Relaxed point defects in IrS2 (Pnma)

Each is one defect in a periodic cell, named by the atoms that it adds and removes. Nearby atoms may have rearranged, and its site needn't be the most stable one. Unless it was free, the lattice is the bulk crystal's, which may come from another functional.

Ir in place of one S atom (Ir33S63, charge -3), loosely relaxed in r2SCAN:
96
Lattice="0 7.1602 -5.6556 0 -7.1602 -5.6556 -19.9442 0 0" pbc="T T T"
S -15.218 -0.881 -10.275
S -19.773 -0.899 -10.056
S -9.802 -0.859 -9.735
Ir -11.91 0.886 -9.727
S -5.237 -0.89 -9.502
Ir -8.41 -2.7 -8.882
Ir -8.407 0.897 -8.876
S -17.513 -2.686 -8.76
S -12.737 -2.673 -8.828
Ir -3.895 -2.679 -8.827
Ir -3.895 0.902 -8.829
S -17.484 0.889 -8.747
S -2.456 -0.89 -8.231
S -2.455 2.689 -8.231
Ir -16.072 -0.898 -8.142
S -7.182 -0.907 -8.095
Ir -16.075 2.673 -8.142
S -7.175 2.698 -8.096
Ir -11.421 -0.949 -8.018
Ir -11.429 2.725 -8.023
S -14.703 -2.691 -7.462
S -14.608 0.888 -7.544
S -14.705 4.463 -7.461
S -10.07 -2.8 -7.151
S -10.145 0.89 -7.198
S -10.085 4.576 -7.152
S -0.173 -2.681 -6.943
S -0.168 0.897 -6.947
S -0.172 4.475 -6.943
S -4.719 -2.679 -6.684
S -4.718 0.902 -6.685
S -4.714 4.485 -6.683
Ir -1.535 -4.473 -6.081
Ir -1.538 -0.892 -6.085
Ir -1.538 2.685 -6.086
Ir -1.534 6.266 -6.08
S -17.132 -4.458 -6.018
Ir -6.05 -4.473 -5.992
S -17.121 -0.9 -6.03
Ir -6.051 -0.887 -5.992
S -17.121 2.684 -6.031
Ir -6.049 2.691 -5.992
S -17.133 6.242 -6.018
Ir -6.045 6.279 -5.992
S -12.472 -4.572 -5.876
S -12.444 -0.896 -5.949
S -12.443 2.671 -5.949
S -12.476 6.345 -5.88
Ir -14.042 -6.274 -5.449
S -7.487 -6.261 -5.375
S -7.495 -2.684 -5.37
S -7.496 0.901 -5.385
S -7.491 4.485 -5.373
S -2.8 -6.264 -5.298
Ir -18.418 -2.682 -5.254
Ir -13.868 -2.705 -5.299
S -2.802 -2.683 -5.302
Ir -18.406 0.893 -5.258
Ir -13.893 0.888 -5.322
S -2.803 0.896 -5.306
Ir -18.417 4.467 -5.254
Ir -13.868 4.476 -5.297
S -2.802 4.476 -5.303
Ir -18.408 -6.268 -5.247
S -15.224 -0.908 -4.659
S -15.223 2.679 -4.657
S -15.218 -4.506 -4.62
S -19.774 -4.478 -4.401
S -19.779 -0.89 -4.406
S -19.779 2.673 -4.406
S -9.794 -4.497 -4.072
S -9.804 -0.89 -4.079
S -9.804 2.685 -4.081
S -5.226 2.685 -3.85
S -5.237 -4.464 -3.845
S -5.228 -0.882 -3.85
S -12.741 -2.705 -3.171
Ir -8.408 -2.665 -3.222
Ir -3.892 -2.678 -3.172
S -12.811 0.891 -3.192
Ir -8.417 0.896 -3.236
Ir -3.878 0.901 -3.18
S -17.515 -2.697 -3.104
S -17.502 0.889 -3.12
S -2.448 -0.893 -2.572
S -2.449 2.693 -2.572
Ir -16.07 -0.914 -2.527
S -7.156 -0.879 -2.45
Ir -16.07 2.686 -2.529
S -7.156 2.676 -2.453
Ir -11.507 -0.877 -2.371
Ir -11.503 2.658 -2.373
S -14.781 0.885 -1.892
S -10.12 0.894 -1.546
S -0.164 0.897 -1.278
S -4.706 0.903 -1.028

Ir in place of one S atom (Ir33S63, charge -2, atomic moments summing to 0.9 μB), loosely relaxed in r2SCAN:
96
Lattice="0 7.1602 -5.6556 0 -7.1602 -5.6556 -19.9442 0 0" pbc="T T T"
S -15.223 -0.879 -10.273
S -19.773 -0.899 -10.058
Ir -11.787 0.891 -9.842
S -9.793 -0.855 -9.748
S -5.245 -0.89 -9.501
Ir -8.41 -2.711 -8.878
Ir -8.403 0.896 -8.878
S -17.51 -2.688 -8.756
S -12.757 -2.666 -8.818
Ir -3.901 -2.678 -8.825
Ir -3.906 0.902 -8.824
S -17.483 0.889 -8.743
S -2.46 -0.889 -8.229
S -2.46 2.689 -8.23
Ir -16.069 -0.898 -8.139
S -7.168 -0.906 -8.102
Ir -16.071 2.673 -8.139
S -7.164 2.696 -8.102
Ir -11.442 -0.925 -8.025
Ir -11.452 2.695 -8.028
S -14.698 -2.688 -7.458
S -14.604 0.888 -7.541
S -14.702 4.462 -7.457
S -10.083 -2.763 -7.174
S -10.146 0.887 -7.2
S -10.095 4.54 -7.177
S -0.174 -2.681 -6.936
S -0.17 0.897 -6.939
S -0.174 4.475 -6.936
S -4.715 -2.677 -6.677
S -4.716 0.902 -6.677
S -4.713 4.483 -6.676
Ir -1.54 -4.473 -6.078
Ir -1.543 -0.892 -6.083
Ir -1.544 2.685 -6.083
Ir -1.54 6.266 -6.078
S -17.13 -4.456 -6.017
Ir -6.054 -4.468 -5.991
S -17.121 -0.898 -6.03
Ir -6.055 -0.887 -5.991
S -17.122 2.683 -6.031
Ir -6.054 2.692 -5.991
S -17.131 6.243 -6.017
Ir -6.052 6.275 -5.992
S -12.474 -4.575 -5.884
S -12.436 -0.898 -5.932
S -12.437 2.675 -5.931
S -12.48 6.349 -5.883
Ir -14.041 -6.273 -5.445
S -7.488 -6.26 -5.38
S -7.5 -2.681 -5.372
S -7.501 0.9 -5.393
S -7.498 4.481 -5.375
S -2.804 -6.264 -5.294
Ir -18.412 -2.681 -5.251
Ir -13.865 -2.704 -5.29
S -2.806 -2.683 -5.298
Ir -18.402 0.893 -5.253
Ir -13.889 0.887 -5.316
S -2.807 0.897 -5.3
Ir -18.411 4.466 -5.251
Ir -13.866 4.476 -5.287
S -2.805 4.476 -5.299
Ir -18.403 -6.267 -5.244
S -15.224 -0.906 -4.661
S -15.224 2.678 -4.659
S -15.222 -4.506 -4.618
S -19.773 -4.477 -4.403
S -19.779 -0.89 -4.406
S -19.778 2.674 -4.406
S -9.789 -4.507 -4.088
S -9.807 -0.893 -4.077
S -9.805 2.685 -4.08
S -5.245 -4.464 -3.844
S -5.236 -0.884 -3.847
S -5.234 2.689 -3.849
S -12.763 -2.714 -3.161
Ir -8.412 -2.66 -3.219
Ir -3.901 -2.678 -3.169
S -12.808 0.891 -3.182
Ir -8.416 0.895 -3.243
Ir -3.893 0.902 -3.174
S -17.512 -2.694 -3.1
S -17.498 0.889 -3.114
S -2.455 -0.892 -2.57
S -2.455 2.692 -2.57
Ir -16.059 -0.913 -2.526
S -7.145 -0.881 -2.463
Ir -16.059 2.687 -2.527
S -7.149 2.675 -2.464
Ir -11.502 -0.885 -2.368
Ir -11.498 2.665 -2.371
S -14.776 0.886 -1.886
S -10.119 0.891 -1.552
S -0.166 0.897 -1.272
S -4.71 0.904 -1.021

S in place of one Ir atom (Ir31S65, charge +1), loosely relaxed in r2SCAN:
96
Lattice="0 7.1602 -5.6556 0 -7.1602 -5.6556 -19.9442 0 0" pbc="T T T"
S -15.232 -0.916 -10.337
S -19.838 -0.903 -10.016
S -9.788 -0.894 -9.758
S -5.269 -0.889 -9.482
S -12.774 -2.68 -8.863
Ir -8.426 -2.685 -8.902
S -12.784 0.893 -8.864
Ir -8.422 0.894 -8.903
Ir -3.913 -2.679 -8.811
Ir -3.912 0.9 -8.814
S -17.475 -2.696 -8.736
S -17.537 0.892 -8.622
Ir -16.053 -0.903 -8.163
S -2.465 -0.893 -8.213
Ir -16.048 2.68 -8.166
S -2.466 2.688 -8.213
Ir -11.502 -0.892 -8.083
S -7.15 -0.896 -8.121
Ir -11.502 2.678 -8.083
S -7.15 2.685 -8.122
S -14.65 -2.669 -7.508
S -14.678 0.887 -7.503
S -14.648 4.445 -7.507
S -10.138 -2.685 -7.227
S -10.135 0.892 -7.228
S -10.139 4.47 -7.228
S -0.173 -2.684 -6.918
S -0.172 0.897 -6.889
S -0.173 4.478 -6.918
S -4.715 -2.681 -6.659
S -4.709 0.901 -6.656
S -4.715 4.482 -6.658
Ir -1.564 -4.468 -6.069
Ir -1.539 -0.893 -6.062
Ir -1.541 2.685 -6.064
Ir -1.563 6.261 -6.069
Ir -6.063 -4.468 -5.984
S -16.971 -4.408 -6.02
S -17.119 -0.909 -5.992
Ir -6.058 -0.889 -5.984
S -17.119 2.694 -5.991
Ir -6.059 2.691 -5.984
S -16.969 6.191 -6.016
Ir -6.062 6.271 -5.985
S -12.422 -4.483 -5.931
S -12.419 -0.889 -5.936
S -12.417 2.669 -5.935
S -12.422 6.262 -5.931
S -7.511 -6.262 -5.397
S -7.509 -2.68 -5.394
Ir -13.881 0.888 -5.353
S -7.507 0.898 -5.397
S -7.508 4.478 -5.394
Ir -13.873 -6.273 -5.348
S -2.872 -6.264 -5.301
Ir -13.854 -2.682 -5.34
S -2.841 -2.67 -5.297
S -2.828 0.895 -5.294
Ir -13.854 4.457 -5.338
S -2.842 4.463 -5.298
Ir -18.391 -2.708 -5.229
Ir -18.399 0.892 -5.212
Ir -18.391 4.491 -5.229
S -18.725 -6.269 -5.104
S -15.229 -4.469 -4.68
S -15.221 -0.904 -4.669
S -15.221 2.678 -4.671
S -19.842 -4.462 -4.358
S -19.772 -0.91 -4.379
S -19.773 2.697 -4.382
S -9.788 -4.475 -4.101
S -9.793 -0.895 -4.1
S -9.792 2.687 -4.1
S -5.269 -4.468 -3.826
S -5.265 -0.888 -3.827
S -5.266 2.69 -3.828
S -12.774 -2.694 -3.208
Ir -8.425 -2.685 -3.246
Ir -3.912 -2.68 -3.155
S -12.782 0.893 -3.207
Ir -8.426 0.895 -3.248
Ir -3.908 0.901 -3.152
S -17.473 -2.686 -3.082
S -17.464 0.891 -3.049
S -2.468 -0.897 -2.567
S -2.467 2.694 -2.569
Ir -15.989 -0.922 -2.514
S -7.153 -0.895 -2.467
Ir -15.989 2.698 -2.515
S -7.153 2.684 -2.467
Ir -11.506 -0.899 -2.425
Ir -11.505 2.686 -2.425
S -14.652 0.888 -1.853
S -10.14 0.892 -1.576
S -0.275 0.897 -1.269
S -4.722 0.902 -1.003

S in place of one Ir atom (Ir31S65, charge -1), loosely relaxed in r2SCAN:
96
Lattice="0 7.1602 -5.6556 0 -7.1602 -5.6556 -19.9442 0 0" pbc="T T T"
S -15.31 -0.865 -10.323
S -19.804 -0.897 -10.054
S -9.788 -0.877 -9.725
S -5.263 -0.89 -9.511
Ir -8.415 -2.689 -8.926
Ir -8.409 0.895 -8.892
S -12.832 -2.666 -8.82
Ir -3.918 -2.681 -8.836
S -12.643 0.892 -8.79
Ir -3.918 0.901 -8.834
S -17.527 -2.709 -8.733
S -17.531 0.89 -8.734
S -2.475 -0.892 -8.235
Ir -16.103 2.696 -8.15
S -2.474 2.688 -8.235
Ir -16.102 -0.919 -8.148
S -7.138 -0.904 -8.14
S -7.139 2.694 -8.14
Ir -11.462 -0.909 -8.016
Ir -11.465 2.695 -8.015
S -14.735 -2.695 -7.473
S -14.736 4.468 -7.472
S -14.784 0.887 -7.45
S -10.093 -2.706 -7.242
S -10.086 0.892 -7.175
S -10.095 4.493 -7.239
S -0.189 -2.684 -6.928
S -0.19 0.895 -6.923
S -0.189 4.475 -6.927
S -4.717 -2.683 -6.683
S -4.714 0.901 -6.68
S -4.717 4.484 -6.682
Ir -1.561 -4.477 -6.084
Ir -1.564 -0.896 -6.082
Ir -1.564 2.685 -6.082
Ir -1.56 6.266 -6.084
S -17.109 -4.462 -5.96
Ir -6.069 -4.47 -6.01
S -17.166 -0.897 -5.997
Ir -6.057 -0.892 -6.006
S -17.167 2.681 -6
Ir -6.058 2.693 -6.008
S -17.112 6.247 -5.961
Ir -6.068 6.272 -6.009
S -12.258 -4.146 -5.908
S -12.47 -0.888 -5.889
S -12.475 2.667 -5.891
S -12.27 5.944 -5.911
S -7.516 -6.261 -5.405
S -7.506 -2.678 -5.419
S -7.5 0.898 -5.408
S -7.505 4.475 -5.421
S -2.828 -6.266 -5.309
Ir -13.942 -2.688 -5.327
S -2.83 -2.687 -5.31
Ir -13.939 0.89 -5.32
S -2.834 0.894 -5.308
Ir -13.938 4.468 -5.326
S -2.829 4.477 -5.31
Ir -18.435 -6.268 -5.218
S -12.785 -6.272 -5.192
Ir -18.448 -2.677 -5.224
Ir -18.443 0.892 -5.225
Ir -18.447 4.462 -5.224
S -15.307 -4.518 -4.669
S -15.291 -0.902 -4.646
S -15.287 2.675 -4.645
S -19.806 -4.48 -4.398
S -19.817 -0.895 -4.387
S -19.816 2.677 -4.388
S -9.787 -4.49 -4.067
S -9.814 -0.888 -4.119
S -9.812 2.681 -4.118
S -5.263 -4.468 -3.856
S -5.263 -0.888 -3.853
S -5.264 2.69 -3.854
Ir -8.416 -2.68 -3.269
Ir -8.436 0.895 -3.267
S -12.834 -2.708 -3.162
Ir -3.918 -2.68 -3.18
S -12.864 0.895 -3.151
Ir -3.922 0.901 -3.177
S -17.53 -2.674 -3.077
S -17.51 0.89 -3.074
S -2.476 -0.891 -2.578
S -2.476 2.687 -2.578
Ir -16.062 -0.891 -2.505
S -7.155 -0.891 -2.489
Ir -16.06 2.665 -2.508
S -7.155 2.681 -2.491
Ir -11.503 -0.92 -2.417
Ir -11.504 2.71 -2.416
S -14.677 0.886 -1.821
S -10.156 0.893 -1.594
S -0.178 0.896 -1.271
S -4.721 0.901 -1.023

S in place of one Ir atom (Ir31S65, charge -3), loosely relaxed in r2SCAN:
96
Lattice="0 7.1602 -5.6556 0 -7.1602 -5.6556 -19.9442 0 0" pbc="T T T"
S -15.246 -0.824 -10.259
S -19.805 -0.892 -10.046
S -9.802 -0.875 -9.744
S -5.253 -0.891 -9.541
S -12.774 0.886 -9.035
Ir -8.424 -2.684 -8.945
Ir -3.908 -2.681 -8.858
Ir -8.421 0.896 -8.91
Ir -3.912 0.9 -8.856
S -12.831 -2.665 -8.806
S -17.532 -2.702 -8.709
S -17.519 0.893 -8.703
S -7.165 -0.907 -8.152
S -2.472 -0.891 -8.243
S -7.163 2.695 -8.152
S -2.472 2.687 -8.242
Ir -16.106 -0.918 -8.107
Ir -11.501 -0.887 -8.057
Ir -16.114 2.704 -8.104
Ir -11.503 2.669 -8.062
S -14.745 -2.691 -7.435
S -14.777 0.893 -7.378
S -14.75 4.474 -7.434
S -10.11 -2.676 -7.264
S -10.11 4.455 -7.267
S -10.145 0.892 -7.236
S -0.173 -2.684 -6.927
S -0.176 0.897 -6.919
S -0.173 4.479 -6.925
S -4.725 -2.686 -6.711
S -4.722 0.9 -6.71
S -4.724 4.485 -6.711
Ir -1.55 -4.475 -6.088
Ir -1.558 -0.897 -6.089
Ir -1.557 2.689 -6.088
Ir -1.551 6.268 -6.088
Ir -6.069 -4.471 -6.032
S -17.16 -0.892 -5.967
Ir -6.059 -0.894 -6.041
S -17.161 2.685 -5.968
Ir -6.058 2.692 -6.041
Ir -6.068 6.271 -6.035
S -17.086 -4.462 -5.915
S -12.192 -4.055 -5.875
S -12.506 -0.857 -5.91
S -12.508 2.64 -5.915
S -12.193 5.852 -5.873
S -17.091 6.255 -5.919
S -12.286 -6.286 -5.471
S -7.513 -6.263 -5.417
S -7.507 -2.68 -5.439
S -7.502 0.897 -5.446
S -7.506 4.475 -5.442
S -2.817 -6.264 -5.322
Ir -13.946 -2.682 -5.29
S -2.821 -2.689 -5.323
S -2.823 0.896 -5.321
Ir -13.942 4.47 -5.288
S -2.82 4.48 -5.323
Ir -18.427 -6.264 -5.192
Ir -18.442 -2.676 -5.205
Ir -18.444 0.897 -5.202
Ir -13.967 0.892 -5.243
Ir -18.44 4.469 -5.205
S -15.254 -4.55 -4.607
S -15.299 -0.898 -4.598
S -15.294 2.683 -4.596
S -19.806 -4.477 -4.39
S -19.822 -0.894 -4.383
S -19.82 2.685 -4.382
S -9.802 -4.496 -4.09
S -9.822 -0.884 -4.139
S -9.821 2.677 -4.139
S -5.254 -4.468 -3.884
S -5.253 -0.891 -3.888
S -5.251 2.691 -3.888
Ir -8.424 -2.687 -3.29
Ir -8.429 0.897 -3.295
S -12.833 -2.708 -3.153
Ir -3.909 -2.679 -3.201
Ir -3.913 0.899 -3.201
S -17.538 -2.669 -3.054
S -12.864 0.896 -3.104
S -17.517 0.895 -3.046
S -2.472 -0.89 -2.585
S -2.473 2.685 -2.586
Ir -16.077 -0.883 -2.47
S -7.186 -0.891 -2.5
Ir -16.072 2.668 -2.47
S -7.189 2.682 -2.497
Ir -11.501 -0.941 -2.412
Ir -11.503 2.726 -2.413
S -14.692 0.89 -1.76
S -10.139 0.891 -1.619
S -0.161 0.898 -1.264
S -4.731 0.901 -1.056

S in place of one Ir atom (Ir31S65, charge -2, atomic moments summing to 0.8 μB), loosely relaxed in r2SCAN:
96
Lattice="0 7.1602 -5.6556 0 -7.1602 -5.6556 -19.9442 0 0" pbc="T T T"
S -15.271 -0.85 -10.288
S -19.804 -0.893 -10.051
S -9.788 -0.877 -9.739
S -5.256 -0.89 -9.531
S -12.666 0.893 -8.97
Ir -8.42 -2.688 -8.939
Ir -8.41 0.896 -8.903
S -12.832 -2.673 -8.808
Ir -3.913 -2.68 -8.849
Ir -3.914 0.901 -8.849
S -17.532 -2.708 -8.72
S -17.53 0.892 -8.718
S -7.149 -0.908 -8.151
S -2.472 -0.892 -8.241
S -2.472 2.689 -8.241
Ir -16.11 -0.919 -8.127
Ir -16.112 2.701 -8.126
S -7.149 2.699 -8.149
Ir -11.479 -0.9 -8.049
Ir -11.479 2.686 -8.049
S -14.742 -2.693 -7.45
S -14.792 0.889 -7.432
S -14.744 4.472 -7.449
S -10.098 -2.691 -7.252
S -10.099 4.474 -7.251
S -10.115 0.893 -7.215
S -0.178 -2.685 -6.929
S -0.183 0.897 -6.923
S -0.178 4.479 -6.928
S -4.721 -2.683 -6.699
S -4.719 0.901 -6.698
S -4.72 4.485 -6.699
Ir -1.553 -4.476 -6.088
Ir -1.56 -0.897 -6.087
Ir -1.56 2.688 -6.087
Ir -1.554 6.268 -6.088
Ir -6.069 -4.47 -6.026
S -17.166 -0.894 -5.981
Ir -6.06 -0.892 -6.027
S -17.167 2.684 -5.983
Ir -6.059 2.692 -6.027
Ir -6.068 6.272 -6.027
S -17.09 -4.466 -5.936
S -12.204 -4.054 -5.862
S -12.491 -0.865 -5.909
S -12.492 2.646 -5.912
S -12.207 5.849 -5.861
S -17.093 6.256 -5.938
S -12.412 -6.274 -5.406
S -7.512 -6.262 -5.414
S -7.507 -2.677 -5.433
S -7.504 0.898 -5.429
S -7.506 4.475 -5.436
S -2.822 -6.264 -5.319
Ir -13.951 -2.672 -5.301
S -2.825 -2.688 -5.32
Ir -13.954 0.891 -5.294
S -2.829 0.895 -5.32
Ir -13.946 4.454 -5.299
S -2.825 4.479 -5.32
Ir -18.429 -6.265 -5.205
Ir -18.443 -2.678 -5.213
Ir -18.447 0.895 -5.213
Ir -18.441 4.468 -5.214
S -15.275 -4.528 -4.635
S -15.303 -0.892 -4.624
S -15.299 2.672 -4.623
S -19.805 -4.479 -4.395
S -19.82 -0.898 -4.387
S -19.819 2.685 -4.388
S -9.787 -4.491 -4.082
S -9.825 -0.883 -4.126
S -9.823 2.677 -4.126
S -5.257 -4.468 -3.874
S -5.257 -0.888 -3.874
S -5.257 2.69 -3.874
Ir -8.421 -2.68 -3.281
Ir -8.436 0.896 -3.28
S -12.834 -2.699 -3.153
Ir -3.913 -2.678 -3.193
Ir -3.915 0.901 -3.192
S -17.536 -2.669 -3.064
S -17.518 0.893 -3.059
S -12.884 0.896 -3.108
S -2.473 -0.89 -2.584
S -2.472 2.687 -2.584
Ir -16.074 -0.886 -2.488
S -7.169 -0.891 -2.5
Ir -16.07 2.666 -2.49
S -7.17 2.683 -2.5
Ir -11.503 -0.933 -2.399
Ir -11.504 2.72 -2.401
S -14.689 0.889 -1.79
S -10.148 0.892 -1.602
S -0.167 0.897 -1.269
S -4.724 0.902 -1.042

One Ir vacancy (Ir63S128, charge -3), relaxed in r2SCAN:
191
Lattice="0 7.1602 -11.3112 0 -7.1602 -11.3112 -19.9442 0 0" pbc="T T T"
S -9.844 -0.89 -21.059
S -5.268 -0.891 -20.81
Ir -8.451 0.897 -20.216
S -17.48 0.895 -20.053
S -12.804 0.895 -20.126
Ir -3.919 0.898 -20.132
Ir -16.038 -0.9 -19.479
S -2.469 -0.891 -19.539
S -7.179 -0.892 -19.441
Ir -11.516 -0.883 -19.34
S -14.635 0.895 -18.813
S -10.141 0.895 -18.514
S -0.175 -2.683 -18.237
S -0.17 0.897 -18.235
S -4.724 -2.681 -17.983
S -4.722 0.898 -17.982
Ir -1.547 -0.891 -17.387
Ir -1.547 2.687 -17.387
S -17.123 -0.889 -17.323
Ir -6.069 -0.892 -17.306
S -17.123 2.68 -17.323
Ir -6.069 2.688 -17.306
S -12.441 -0.894 -17.207
S -12.441 2.683 -17.207
S -7.518 -2.68 -16.714
S -7.516 0.898 -16.706
Ir -18.408 -2.679 -16.553
Ir -13.896 -2.686 -16.638
S -2.819 -2.681 -16.613
Ir -13.895 0.894 -16.62
S -2.82 0.898 -16.613
Ir -18.407 0.895 -16.546
S -15.242 -0.897 -15.954
S -15.242 2.686 -15.954
S -19.78 -0.895 -15.708
S -19.78 2.687 -15.708
S -9.799 -4.484 -15.429
S -9.81 -0.893 -15.403
S -9.81 2.686 -15.403
S -5.267 -4.472 -15.156
S -5.267 -0.892 -15.154
S -5.267 2.688 -15.154
Ir -8.438 -2.685 -14.559
Ir -8.438 0.897 -14.553
Ir -8.439 4.479 -14.559
S -12.791 -2.686 -14.499
Ir -3.919 -2.682 -14.479
S -12.802 0.895 -14.488
Ir -3.919 0.898 -14.478
S -12.791 4.475 -14.499
Ir -3.919 4.479 -14.479
S -17.492 -2.684 -14.398
S -17.489 0.895 -14.396
S -17.492 4.473 -14.398
S -2.469 -4.473 -13.884
S -2.47 -0.893 -13.885
S -2.47 2.689 -13.885
Ir -16.03 -4.488 -13.83
Ir -11.523 -4.455 -13.751
S -7.178 -4.474 -13.78
Ir -16.043 -0.898 -13.803
S -7.172 -0.895 -13.779
Ir -16.043 2.687 -13.803
S -7.172 2.69 -13.779
Ir -11.521 -0.895 -13.723
Ir -11.521 2.684 -13.723
S -14.697 -2.704 -13.132
S -14.698 0.895 -13.126
S -14.697 4.493 -13.132
S -10.157 -2.698 -12.888
S -10.152 0.895 -12.873
S -10.156 4.487 -12.888
S -0.166 -6.263 -12.577
S -0.175 -2.685 -12.58
S -0.179 0.897 -12.58
S -0.175 4.48 -12.58
S -4.724 -6.262 -12.328
S -4.723 -2.684 -12.327
S -4.723 0.898 -12.327
S -4.723 4.48 -12.327
S -12.521 -4.519 -11.651
Ir -6.072 -4.473 -11.651
Ir -1.548 -4.474 -11.731
S -17.138 -0.898 -11.665
Ir -1.552 -0.893 -11.733
S -17.138 2.689 -11.665
Ir -1.551 2.689 -11.733
Ir -6.072 6.268 -11.651
Ir -1.547 6.269 -11.731
S -17.079 -4.466 -11.623
S -12.456 -0.907 -11.577
Ir -6.069 -0.893 -11.65
S -12.456 2.696 -11.578
Ir -6.069 2.689 -11.65
S -17.079 6.257 -11.623
S -12.519 6.306 -11.65
S -7.528 -6.263 -11.057
S -7.523 -2.685 -11.058
S -7.518 0.898 -11.055
S -7.523 4.481 -11.057
S -2.817 -6.263 -10.956
Ir -13.897 -2.713 -10.987
S -2.819 -2.684 -10.956
Ir -13.9 0.894 -10.981
S -2.823 0.898 -10.956
Ir -13.897 4.502 -10.987
S -2.819 4.48 -10.956
Ir -18.408 -6.265 -10.879
Ir -18.42 -2.681 -10.892
Ir -18.417 0.896 -10.897
Ir -18.419 4.473 -10.892
S -15.25 -4.547 -10.338
S -15.23 -0.919 -10.302
S -15.23 2.708 -10.302
S -15.249 6.336 -10.338
S -19.78 -4.478 -10.053
S -19.787 -0.891 -10.051
S -19.787 2.684 -10.051
S -19.78 6.27 -10.053
S -9.818 -0.894 -9.762
S -9.818 2.688 -9.762
S -9.844 -4.477 -9.748
S -5.268 -4.473 -9.499
S -5.267 -0.893 -9.499
S -5.267 2.689 -9.499
Ir -8.448 -2.683 -8.907
S -12.817 0.895 -8.851
Ir -8.447 0.897 -8.907
Ir -8.448 4.478 -8.907
S -12.8 -2.714 -8.85
Ir -3.919 -2.683 -8.822
Ir -3.919 0.898 -8.821
S -12.8 4.503 -8.85
Ir -3.919 4.479 -8.822
S -17.492 -2.692 -8.745
S -17.489 0.895 -8.749
S -17.491 4.483 -8.745
Ir -16.038 -4.47 -8.168
S -2.469 -4.473 -8.228
Ir -16.045 -0.899 -8.157
S -2.471 -0.892 -8.227
Ir -16.044 2.689 -8.157
S -2.471 2.689 -8.227
S -7.179 -4.474 -8.13
Ir -11.533 -0.896 -8.083
S -7.176 -0.895 -8.13
Ir -11.533 2.686 -8.083
S -7.176 2.689 -8.13
Ir -11.516 -4.486 -8.029
S -14.693 -2.692 -7.488
S -14.701 0.895 -7.488
S -14.693 4.481 -7.488
S -10.151 -2.661 -7.225
S -10.167 0.895 -7.237
S -10.151 4.451 -7.225
S -0.175 -2.682 -6.926
S -0.176 0.897 -6.925
S -4.723 -2.683 -6.672
S -4.724 0.898 -6.671
Ir -1.548 -0.893 -6.076
Ir -1.548 2.688 -6.075
S -17.129 -0.899 -6.01
Ir -6.071 -0.892 -5.998
S -17.128 2.689 -6.01
Ir -6.071 2.688 -5.998
S -12.448 -0.897 -5.928
S -12.448 2.685 -5.928
S -7.518 -2.685 -5.403
S -7.52 0.898 -5.404
Ir -13.895 -2.686 -5.327
S -2.819 -2.683 -5.302
Ir -13.895 0.894 -5.341
S -2.82 0.898 -5.301
Ir -18.408 -2.69 -5.242
Ir -18.408 0.895 -5.244
S -15.235 -0.89 -4.647
S -15.235 2.678 -4.647
S -19.777 -0.895 -4.399
S -19.777 2.686 -4.399
S -9.799 -0.883 -4.117
S -5.267 -0.892 -3.845
S -12.872 0.894 -3.162
Ir -8.438 0.897 -3.249
Ir -3.919 0.898 -3.168
S -17.475 0.895 -3.088
S -2.469 -0.891 -2.573
Ir -16.03 -0.883 -2.519
S -7.178 -0.892 -2.469
Ir -11.522 -0.916 -2.44
S -14.67 0.895 -1.769
S -10.169 0.895 -1.583
